Relaxed structures: P63/mmc Tc(0001) on C2/c Nb2O5(100)

4 cells of Tc(0001) on 1 of Nb2O5(100), with [1-100] along [010]; the film is strained by +2.8% and +1.4% in the plane and −1.2% along its normal. The learned potential PET-MAD placed the film on the substrate, for up to three pairs of terminations. DFT then relaxed up to 6 Å on each side of the interface, with the rest of the substrate held and the rest of the film rigid, and the same atoms of each slab alone.

The interface (Nb12O30Tc24), relaxed in r2SCAN+rVV10:
66
Lattice="4.868 0 0 0 5.5447 0 0 0 43.2" pbc="T T F"
O 4.728 2.349 6.613
O 0.142 5.122 6.617
Nb 3.782 0.767 7.415
O 2.331 2.125 7.399
Nb 1.077 3.539 7.414
O 2.537 4.896 7.396
O 4.353 0.87 9.206
O 0.513 3.641 9.206
O 2.152 0.005 10.542
O 2.714 2.777 10.542
Nb 3.685 1.32 10.943
Nb 1.184 4.093 10.943
O 0.352 2.2 11.749
O 4.516 4.972 11.749
O 2.786 1.142 12.841
O 2.082 3.915 12.841
Nb 1.259 2.033 13.656
Nb 3.609 4.805 13.656
O 0.276 0.571 14.038
O 4.592 3.344 14.038
O 1.948 2.5 15.378
O 2.92 5.272 15.378
O 4.592 1.657 16.717
O 0.276 4.429 16.717
Nb 3.609 0.195 17.099
Nb 1.259 2.967 17.099
O 2.082 1.086 17.915
O 2.786 3.858 17.915
O 4.509 0.033 19.014
O 0.364 2.798 19.013
Nb 1.181 0.922 19.827
Nb 3.683 3.691 19.799
O 2.738 2.209 20.224
O 2.138 4.985 20.224
O 4.316 4.16 21.532
O 0.599 1.368 21.587
Nb 3.746 4.454 23.328
Nb 1.229 1.612 23.389
O 2.89 0.614 23.66
O 2.253 3.301 23.667
O 4.661 2.697 23.922
O 0.482 5.325 23.88
Tc 2.665 0.831 25.934
Tc 2.51 3.582 25.932
Tc 0.081 2.362 25.955
Tc 0.231 5.115 25.953
Tc 0.98 0.886 27.962
Tc 3.391 2.26 27.98
Tc 0.962 3.659 27.983
Tc 3.407 5.029 27.956
Tc 2.575 0.858 30.226
Tc 0.14 2.245 30.233
Tc 2.574 3.643 30.227
Tc 0.138 5.028 30.226
Tc 0.978 0.867 32.291
Tc 3.411 2.253 32.291
Tc 0.978 3.639 32.291
Tc 3.411 5.026 32.291
Tc 2.586 0.871 34.468
Tc 0.152 2.257 34.468
Tc 2.586 3.644 34.468
Tc 0.152 5.03 34.468
Tc 0.985 0.87 36.52
Tc 3.419 2.256 36.52
Tc 0.985 3.642 36.52
Tc 3.419 5.028 36.52

The strained slab of P63/mmc Tc(0001) alone (Tc24), relaxed in r2SCAN+rVV10:
24
Lattice="4.868 0 0 0 5.5447 0 0 0 24" pbc="T T F"
Tc 2.571 0.782 6.721
Tc 0.137 2.168 6.721
Tc 2.571 3.554 6.721
Tc 0.137 4.94 6.721
Tc 0.964 0.782 8.719
Tc 3.398 2.168 8.719
Tc 0.964 3.554 8.719
Tc 3.398 4.94 8.719
Tc 2.53 0.78 10.994
Tc 0.096 2.167 10.994
Tc 2.53 3.553 10.994
Tc 0.096 4.939 10.994
Tc 0.954 0.779 13.062
Tc 3.388 2.166 13.062
Tc 0.954 3.552 13.062
Tc 3.388 4.938 13.062
Tc 2.562 0.783 15.239
Tc 0.129 2.17 15.239
Tc 2.562 3.556 15.239
Tc 0.129 4.942 15.239
Tc 0.962 0.782 17.291
Tc 3.396 2.168 17.291
Tc 0.962 3.554 17.291
Tc 3.396 4.94 17.291
